Relaxed surfaces of VTaO4 (P-421m)

Miller indices refer to the conventional cell with roughly a = 4.7 Å, c = 6.0 Å. A slab's termination, or an adsorbate's site, needn't be the most stable one. Unless it was free, the lattice is the bulk crystal's, which may come from another functional.

A (110) slab (64 O, 16 Ta and 16 V atoms), relaxed in r2SCAN+rVV10:
96
Lattice="6.5877 0 0 0 12.1068 0 0 0 27.4415" pbc="T T F"
O 1.647 0.748 7.385
O 1.647 3.788 7.442
O 1.647 6.801 7.385
O 1.647 9.842 7.442
Ta 1.647 2.241 8.457
Ta 1.647 8.294 8.457
O 3.687 2.309 8.623
O 6.195 2.309 8.623
O 3.688 5.243 8.627
O 6.194 5.243 8.627
V 1.647 5.317 8.563
O 3.687 8.363 8.623
O 6.195 8.363 8.623
O 3.688 11.296 8.627
O 6.194 11.296 8.627
V 1.647 11.37 8.563
V 4.941 0.717 8.965
Ta 4.941 3.82 9
V 4.941 6.77 8.965
Ta 4.941 9.873 9
O 1.647 0.737 9.958
O 1.647 3.762 10.006
O 1.647 6.791 9.958
O 1.647 9.815 10.006
O 4.941 0.817 10.814
O 4.941 3.787 10.838
O 4.941 6.871 10.814
O 4.941 9.841 10.838
V 1.647 0.736 11.847
V 1.647 6.789 11.847
Ta 1.647 3.864 11.904
Ta 1.647 9.917 11.904
O 0.321 2.308 12.034
O 2.973 2.308 12.034
O 0.313 5.269 12.022
O 2.981 5.269 12.022
O 0.321 8.362 12.034
O 2.973 8.362 12.034
O 0.313 11.323 12.022
O 2.981 11.323 12.022
V 4.941 5.343 12.161
V 4.941 11.396 12.161
Ta 4.941 2.19 12.289
Ta 4.941 8.244 12.289
O 4.941 3.752 13.446
O 4.941 9.806 13.446
O 4.941 0.769 13.513
O 4.941 6.822 13.513
O 1.647 0.769 13.929
O 1.647 6.822 13.929
O 1.647 3.752 13.996
O 1.647 9.806 13.996
Ta 1.647 2.19 15.153
Ta 1.647 8.244 15.153
V 1.647 5.343 15.281
V 1.647 11.396 15.281
O 3.615 2.308 15.407
O 6.266 2.308 15.407
O 3.607 5.269 15.42
O 6.274 5.269 15.42
O 3.615 8.362 15.407
O 6.266 8.362 15.407
O 3.607 11.323 15.42
O 6.274 11.323 15.42
Ta 4.941 3.864 15.537
Ta 4.941 9.917 15.537
V 4.941 0.736 15.595
V 4.941 6.789 15.595
O 1.647 0.817 16.627
O 1.647 3.787 16.603
O 1.647 6.871 16.627
O 1.647 9.841 16.603
O 4.941 3.762 17.436
O 4.941 9.815 17.436
O 4.941 0.737 17.484
O 4.941 6.791 17.484
Ta 1.647 3.82 18.441
Ta 1.647 9.873 18.441
V 1.647 0.717 18.477
V 1.647 6.77 18.477
O 0.393 2.309 18.818
O 2.901 2.309 18.818
O 0.394 5.243 18.814
O 2.9 5.243 18.814
O 0.393 8.363 18.818
O 2.901 8.363 18.818
O 0.394 11.296 18.814
O 2.9 11.296 18.814
V 4.941 5.317 18.879
V 4.941 11.37 18.879
Ta 4.941 2.241 18.984
Ta 4.941 8.294 18.984
O 4.941 3.788 20
O 4.941 9.842 20
O 4.941 0.748 20.056
O 4.941 6.801 20.056

A (100) slab (48 O, 12 Ta and 12 V atoms), relaxed in r2SCAN+rVV10:
72
Lattice="4.6582 0 0 0 12.1068 0 0 0 28.4264" pbc="T T F"
O 2.908 2.295 7.38
O 3.057 5.262 7.423
O 2.908 8.348 7.38
O 3.057 11.315 7.423
V 2.401 0.73 8.339
V 2.401 6.783 8.339
Ta 2.488 3.793 8.429
Ta 2.488 9.846 8.428
O 1.296 2.302 9.25
O 1.296 5.267 9.194
O 1.296 11.32 9.194
O 1.296 8.356 9.25
O 3.699 0.775 9.815
O 3.737 3.733 9.801
O 3.699 6.828 9.815
O 3.737 9.786 9.801
V 0.062 5.298 10.667
V 0.062 11.352 10.667
Ta 0.069 2.125 10.751
Ta 0.069 8.178 10.751
O 1.03 0.757 11.635
O 0.973 3.749 11.605
O 1.03 6.81 11.635
O 0.973 9.802 11.605
O 3.309 2.311 12.139
O 3.326 5.262 12.116
O 3.309 8.365 12.139
O 3.326 11.315 12.116
Ta 2.388 3.862 13.034
Ta 2.388 9.915 13.034
V 2.387 0.733 13.072
V 2.387 6.786 13.072
O 1.417 2.3 13.954
O 1.423 5.266 13.974
O 1.417 8.354 13.954
O 1.423 11.319 13.974
O 3.752 0.788 14.452
O 3.747 3.753 14.473
O 3.752 6.841 14.452
O 3.747 9.807 14.473
Ta 0.059 2.192 15.393
V 0.058 5.321 15.354
Ta 0.059 8.245 15.393
V 0.058 11.374 15.354
O 0.997 0.791 16.311
O 0.98 3.742 16.288
O 0.997 6.845 16.311
O 0.98 9.795 16.288
O 3.302 2.305 16.822
O 3.359 5.296 16.791
O 3.302 8.358 16.822
O 3.359 11.35 16.791
Ta 2.398 3.929 17.675
Ta 2.398 9.982 17.675
V 2.391 0.755 17.76
V 2.391 6.808 17.76
O 1.408 2.321 18.625
O 1.37 5.279 18.612
O 1.408 8.374 18.626
O 1.37 11.332 18.612
O 3.625 0.787 19.233
O 3.625 3.751 19.176
O 3.625 6.84 19.233
O 3.625 9.804 19.176
Ta 0.159 2.26 19.998
Ta 0.159 8.314 19.998
V 0.072 5.324 20.087
V 0.072 11.377 20.087
O 0.728 0.791 21.003
O 0.579 3.759 21.047
O 0.728 6.845 21.003
O 0.579 9.812 21.047

A (110) slab with H added as an adsorbate (1 H, 48 O, 12 Ta and 12 V atoms, net moment 0.2 μB), relaxed in r2SCAN+rVV10 with the first 44 atoms held:
73
Lattice="6.5877 0 0 0 12.1068 0 0 0 24.1477" pbc="T T F"
O 1.647 0.715 6.271
O 1.647 3.789 6.314
O 1.647 6.768 6.271
O 1.647 9.842 6.314
O 3.691 2.317 7.328
O 6.191 2.317 7.328
O 3.676 5.224 7.34
O 6.206 5.224 7.34
O 3.691 8.371 7.328
O 6.191 8.371 7.328
O 3.676 11.277 7.34
O 6.206 11.277 7.34
Ta 1.647 2.215 7.382
V 1.647 5.276 7.372
Ta 1.647 8.268 7.382
V 1.647 11.33 7.372
V 4.941 0.717 7.567
V 4.941 6.77 7.567
Ta 4.941 3.819 7.699
Ta 4.941 9.873 7.699
O 1.647 0.799 8.83
O 1.647 3.751 8.846
O 1.647 6.852 8.83
O 1.647 9.805 8.846
O 4.941 0.791 9.439
O 4.941 6.844 9.439
O 4.941 3.783 9.547
O 4.941 9.837 9.547
V 1.647 0.775 10.824
Ta 4.941 2.129 10.824
O 0.297 2.335 10.824
O 2.997 2.335 10.824
Ta 1.647 3.912 10.824
O 0.325 5.309 10.824
O 2.968 5.309 10.824
V 4.941 5.388 10.824
V 1.647 6.828 10.824
Ta 4.941 8.183 10.824
O 0.297 8.389 10.824
O 2.997 8.389 10.824
Ta 1.647 9.966 10.824
O 0.325 11.362 10.824
O 2.968 11.362 10.824
V 4.941 11.441 10.824
O 4.939 3.781 12.097
O 4.947 9.833 12.102
O 4.944 0.778 12.202
O 4.942 6.856 12.212
O 1.642 0.831 12.805
O 1.645 3.782 12.812
O 1.633 6.855 12.834
O 1.643 9.782 12.833
Ta 4.935 3.815 13.946
Ta 4.933 9.88 13.94
V 4.942 0.731 14.082
V 4.939 6.762 14.11
V 1.651 11.36 14.134
Ta 1.645 8.172 14.231
Ta 1.643 2.179 14.318
O 3.686 2.31 14.322
O 6.189 2.317 14.322
V 1.642 5.202 14.284
O 3.671 5.213 14.317
O 6.201 5.207 14.322
O 3.662 8.405 14.325
O 3.654 11.282 14.28
O 6.225 11.268 14.317
O 6.206 8.409 14.368
O 1.634 0.71 15.428
O 1.647 3.748 15.386
O 1.64 6.757 15.402
O 1.691 9.804 15.498
H 1.105 9.933 16.247

A (110) slab with H added as an adsorbate (1 H, 48 O, 12 Ta and 12 V atoms, net moment 0.1 μB), relaxed in r2SCAN+rVV10 with the first 44 atoms held:
73
Lattice="6.5877 0 0 0 12.1068 0 0 0 24.1477" pbc="T T F"
O 1.647 0.715 6.271
O 1.647 3.789 6.314
O 1.647 6.768 6.271
O 1.647 9.842 6.314
O 3.691 2.317 7.328
O 6.191 2.317 7.328
O 3.676 5.224 7.34
O 6.206 5.224 7.34
O 3.691 8.371 7.328
O 6.191 8.371 7.328
O 3.676 11.277 7.34
O 6.206 11.277 7.34
Ta 1.647 2.215 7.382
V 1.647 5.276 7.372
Ta 1.647 8.268 7.382
V 1.647 11.33 7.372
V 4.941 0.717 7.567
V 4.941 6.77 7.567
Ta 4.941 3.819 7.699
Ta 4.941 9.873 7.699
O 1.647 0.799 8.83
O 1.647 3.751 8.846
O 1.647 6.852 8.83
O 1.647 9.805 8.846
O 4.941 0.791 9.439
O 4.941 6.844 9.439
O 4.941 3.783 9.547
O 4.941 9.837 9.547
V 1.647 0.775 10.824
Ta 4.941 2.129 10.824
O 0.297 2.335 10.824
O 2.997 2.335 10.824
Ta 1.647 3.912 10.824
O 0.325 5.309 10.824
O 2.968 5.309 10.824
V 4.941 5.388 10.824
V 1.647 6.828 10.824
Ta 4.941 8.183 10.824
O 0.297 8.389 10.824
O 2.997 8.389 10.824
Ta 1.647 9.966 10.824
O 0.325 11.362 10.824
O 2.968 11.362 10.824
V 4.941 11.441 10.824
O 4.941 3.782 12.097
O 4.941 9.834 12.101
O 4.941 0.779 12.201
O 4.941 6.852 12.212
O 1.647 0.831 12.806
O 1.647 3.781 12.813
O 1.647 6.853 12.837
O 1.647 9.783 12.837
Ta 4.941 3.812 13.946
Ta 4.941 9.878 13.939
V 4.941 0.729 14.079
V 4.941 6.756 14.098
V 1.647 11.369 14.132
Ta 1.647 8.173 14.231
Ta 1.647 2.185 14.323
O 3.69 2.311 14.321
O 6.191 2.311 14.321
V 1.647 5.207 14.281
O 3.678 5.211 14.321
O 6.203 5.211 14.321
O 3.676 8.393 14.327
O 6.206 8.393 14.327
O 3.657 11.277 14.295
O 6.225 11.277 14.295
O 1.647 0.712 15.433
O 1.647 3.746 15.391
O 1.647 6.77 15.411
O 1.647 9.805 15.47
H 1.647 9.957 16.416

A (110) slab (48 O, 12 Ta and 12 V atoms), relaxed in r2SCAN+rVV10 with the first 44 atoms held:
72
Lattice="6.5877 0 0 0 12.1068 0 0 0 24.1477" pbc="T T F"
O 1.647 0.715 6.271
O 1.647 3.789 6.314
O 1.647 6.768 6.271
O 1.647 9.842 6.314
O 3.691 2.317 7.328
O 6.191 2.317 7.328
O 3.676 5.224 7.34
O 6.206 5.224 7.34
O 3.691 8.371 7.328
O 6.191 8.371 7.328
O 3.676 11.277 7.34
O 6.206 11.277 7.34
Ta 1.647 2.215 7.382
V 1.647 5.276 7.372
Ta 1.647 8.268 7.382
V 1.647 11.33 7.372
V 4.941 0.717 7.567
V 4.941 6.77 7.567
Ta 4.941 3.819 7.699
Ta 4.941 9.873 7.699
O 1.647 0.799 8.83
O 1.647 3.751 8.846
O 1.647 6.852 8.83
O 1.647 9.805 8.846
O 4.941 0.791 9.439
O 4.941 6.844 9.439
O 4.941 3.783 9.547
O 4.941 9.837 9.547
V 1.647 0.775 10.824
Ta 4.941 2.129 10.824
O 0.297 2.335 10.824
O 2.997 2.335 10.824
Ta 1.647 3.912 10.824
O 0.325 5.309 10.824
O 2.968 5.309 10.824
V 4.941 5.388 10.824
V 1.647 6.828 10.824
Ta 4.941 8.183 10.824
O 0.297 8.389 10.824
O 2.997 8.389 10.824
Ta 1.647 9.966 10.824
O 0.325 11.362 10.824
O 2.968 11.362 10.824
V 4.941 11.441 10.824
O 4.94 3.783 12.1
O 4.942 9.837 12.1
O 4.941 0.791 12.209
O 4.941 6.844 12.209
O 1.646 0.796 12.819
O 1.647 3.752 12.801
O 1.646 6.852 12.816
O 1.644 9.802 12.801
Ta 4.94 3.82 13.948
Ta 4.939 9.873 13.948
V 4.94 0.718 14.08
V 4.94 6.771 14.08
Ta 1.646 2.215 14.269
O 3.691 2.319 14.319
O 6.19 2.319 14.318
O 3.675 5.226 14.307
O 6.206 5.224 14.307
V 1.647 5.278 14.275
Ta 1.645 8.271 14.266
O 3.69 8.372 14.317
O 6.189 8.371 14.322
V 1.645 11.332 14.271
O 3.675 11.278 14.303
O 6.203 11.279 14.308
O 1.647 3.791 15.334
O 1.647 9.842 15.334
O 1.647 0.72 15.38
O 1.647 6.768 15.374

A (110) slab (48 O, 12 Ta and 12 V atoms), relaxed in HSE06+D4 with the first 44 atoms held:
72
Lattice="6.5877 0 0 0 12.1068 0 0 0 24.1477" pbc="T T F"
O 1.647 0.715 6.271
O 1.647 3.789 6.314
O 1.647 6.768 6.271
O 1.647 9.842 6.314
O 3.691 2.317 7.328
O 6.191 2.317 7.328
O 3.676 5.224 7.34
O 6.206 5.224 7.34
O 3.691 8.371 7.328
O 6.191 8.371 7.328
O 3.676 11.277 7.34
O 6.206 11.277 7.34
Ta 1.647 2.215 7.382
V 1.647 5.276 7.372
Ta 1.647 8.268 7.382
V 1.647 11.33 7.372
V 4.941 0.717 7.567
V 4.941 6.77 7.567
Ta 4.941 3.819 7.699
Ta 4.941 9.873 7.699
O 1.647 0.799 8.83
O 1.647 3.751 8.846
O 1.647 6.852 8.83
O 1.647 9.805 8.846
O 4.941 0.791 9.439
O 4.941 6.844 9.439
O 4.941 3.783 9.547
O 4.941 9.837 9.547
V 1.647 0.775 10.824
Ta 4.941 2.129 10.824
O 0.297 2.335 10.824
O 2.997 2.335 10.824
Ta 1.647 3.912 10.824
O 0.325 5.309 10.824
O 2.968 5.309 10.824
V 4.941 5.388 10.824
V 1.647 6.828 10.824
Ta 4.941 8.183 10.824
O 0.297 8.389 10.824
O 2.997 8.389 10.824
Ta 1.647 9.966 10.824
O 0.325 11.362 10.824
O 2.968 11.362 10.824
V 4.941 11.441 10.824
O 4.941 3.792 12.08
O 4.941 9.845 12.08
O 4.941 0.789 12.174
O 4.941 6.842 12.174
O 1.647 0.804 12.802
O 1.647 3.75 12.765
O 1.647 6.857 12.802
O 1.647 9.803 12.765
Ta 4.941 3.81 13.935
Ta 4.941 9.863 13.935
V 4.941 0.708 14.069
V 4.941 6.761 14.069
V 1.647 5.276 14.213
V 1.647 11.33 14.213
Ta 1.647 2.202 14.289
O 3.712 2.293 14.269
O 6.169 2.293 14.269
O 3.708 5.228 14.279
O 6.174 5.228 14.279
Ta 1.647 8.256 14.289
O 3.712 8.346 14.269
O 6.169 8.346 14.269
O 3.708 11.281 14.279
O 6.174 11.281 14.279
O 1.647 3.744 15.32
O 1.647 9.797 15.32
O 1.647 0.734 15.383
O 1.647 6.788 15.383
